Relaxed structures: Pd3Al

One point defect at a time was put into Pd3Al: Al vacancy; Al-on-Pd antisite (12-fold site); Pd vacancy (13-fold site). The perfect cell has 32 atoms. Its lattice was held, and the atoms relaxed.

Pd3Al (P4/mbm), relaxed in r2SCAN:
{"group": "P4/mbm", "cell": {"a": 5.366, "c": 4.051}, "sites": [["Al", "2d", 0, 0.5, 0], ["Pd", "2a", 0, 0, 0], ["Pd", "4h", 0.1949, 0.6949, 0.5]]}

A neutral Al vacancy in Pd3Al (P4/mbm), 32-atom cell, relaxed in r2SCAN:
{"group": "Fmmm", "cell": {"a": 8.101, "b": 15.177, "c": 15.177}, "sites": [["Al", "4b", 0, 0, 0.5], ["Al", "8c", 0, 0.25, 0.25], ["Al", "8h", 0, 0.2433, 0], ["Al", "8i", 0, 0, 0.2507], ["Pd", "16j", 0.25, 0.25, 0.0957], ["Pd", "16k", 0.25, 0.1532, 0.25], ["Pd", "16m", 0, 0.1242, 0.3787], ["Pd", "16m", 0, 0.126, 0.1284], ["Pd", "16n", 0.2499, 0, 0.3469], ["Pd", "16o", 0.2387, 0.0937, 0]]}

A neutral Al vacancy in Pd3Al (P4/mbm), 32-atom cell, relaxed in PBEsol:
{"group": "Fmmm", "cell": {"a": 8.06, "b": 15.077, "c": 15.077}, "sites": [["Al", "4b", 0, 0, 0.5], ["Al", "8c", 0, 0.25, 0.25], ["Al", "8h", 0, 0.2446, 0], ["Al", "8i", 0, 0, 0.2503], ["Pd", "16j", 0.25, 0.25, 0.0971], ["Pd", "16k", 0.25, 0.1517, 0.25], ["Pd", "16m", 0, 0.1244, 0.3785], ["Pd", "16m", 0, 0.1252, 0.1277], ["Pd", "16n", 0.2493, 0, 0.3483], ["Pd", "16o", 0.2384, 0.0949, 0]]}

A neutral Al-on-Pd antisite (12-fold site) in Pd3Al (P4/mbm), 32-atom cell, relaxed in r2SCAN:
{"group": "I4/m", "cell": {"a": 10.732, "c": 8.101}, "sites": [["Al", "2a", 0, 0, 0], ["Al", "8h", 0.0003, 0.7537, 0.5], ["Al", "8h", 0.0007, 0.266, 0], ["Pd", "2b", 0, 0, 0.5], ["Pd", "4c", 0, 0.5, 0], ["Pd", "8h", 0.2378, 0.7542, 0.5], ["Pd", "16i", 0.0978, 0.8514, 0.23], ["Pd", "16i", 0.1017, 0.3498, 0.255]]}

A neutral Al-on-Pd antisite (12-fold site) in Pd3Al (P4/mbm), 32-atom cell, relaxed in PBEsol:
{"group": "I4/m", "cell": {"a": 10.661, "c": 8.06}, "sites": [["Al", "2a", 0, 0, 0], ["Al", "8h", 0, 0.2468, 0.5], ["Al", "8h", 0.0013, 0.7341, 0], ["Pd", "2b", 0, 0, 0.5], ["Pd", "4c", 0, 0.5, 0], ["Pd", "8h", 0.24, 0.7529, 0.5], ["Pd", "16i", 0.0995, 0.8527, 0.2328], ["Pd", "16i", 0.103, 0.3513, 0.2541]]}

A neutral Pd vacancy (13-fold site) in Pd3Al (P4/mbm), 32-atom cell, relaxed in r2SCAN:
{"group": "Fmm2", "cell": {"a": 8.101, "b": 15.177, "c": 15.177}, "sites": [["Al", "8b", 0.25, 0.25, 0.0018], ["Al", "8b", 0.25, 0.25, 0.2501], ["Al", "8d", 0.2358, 0, 0.0026], ["Al", "8d", 0.2461, 0, 0.7519], ["Pd", "4a", 0, 0, 0.4057], ["Pd", "4a", 0, 0, 0.5958], ["Pd", "4a", 0, 0, 0.8977], ["Pd", "8c", 0, 0.094, 0.2482], ["Pd", "8c", 0, 0.1, 0.7478], ["Pd", "8c", 0, 0.1465, 0.0009], ["Pd", "8c", 0, 0.1536, 0.5006], ["Pd", "8c", 0, 0.2472, 0.1518], ["Pd", "8c", 0, 0.2499, 0.8476], ["Pd", "16e", 0.2472, 0.1208, 0.1237], ["Pd", "16e", 0.2491, 0.1249, 0.3751]]}

A neutral Pd vacancy (13-fold site) in Pd3Al (P4/mbm), 32-atom cell, relaxed in PBEsol:
{"group": "Fmm2", "cell": {"a": 8.06, "b": 15.077, "c": 15.077}, "sites": [["Al", "8b", 0.25, 0.25, 0.0012], ["Al", "8b", 0.25, 0.25, 0.2501], ["Al", "8d", 0.2329, 0, 0.0033], ["Al", "8d", 0.2451, 0, 0.7514], ["Pd", "4a", 0, 0, 0.4054], ["Pd", "4a", 0, 0, 0.5969], ["Pd", "4a", 0, 0, 0.8947], ["Pd", "8c", 0, 0.0947, 0.2484], ["Pd", "8c", 0, 0.1021, 0.7475], ["Pd", "8c", 0, 0.1444, 0.0011], ["Pd", "8c", 0, 0.1522, 0.5008], ["Pd", "8c", 0, 0.2466, 0.1504], ["Pd", "8c", 0, 0.2499, 0.3493], ["Pd", "16e", 0.2478, 0.1216, 0.124], ["Pd", "16e", 0.2491, 0.1248, 0.3752]]}
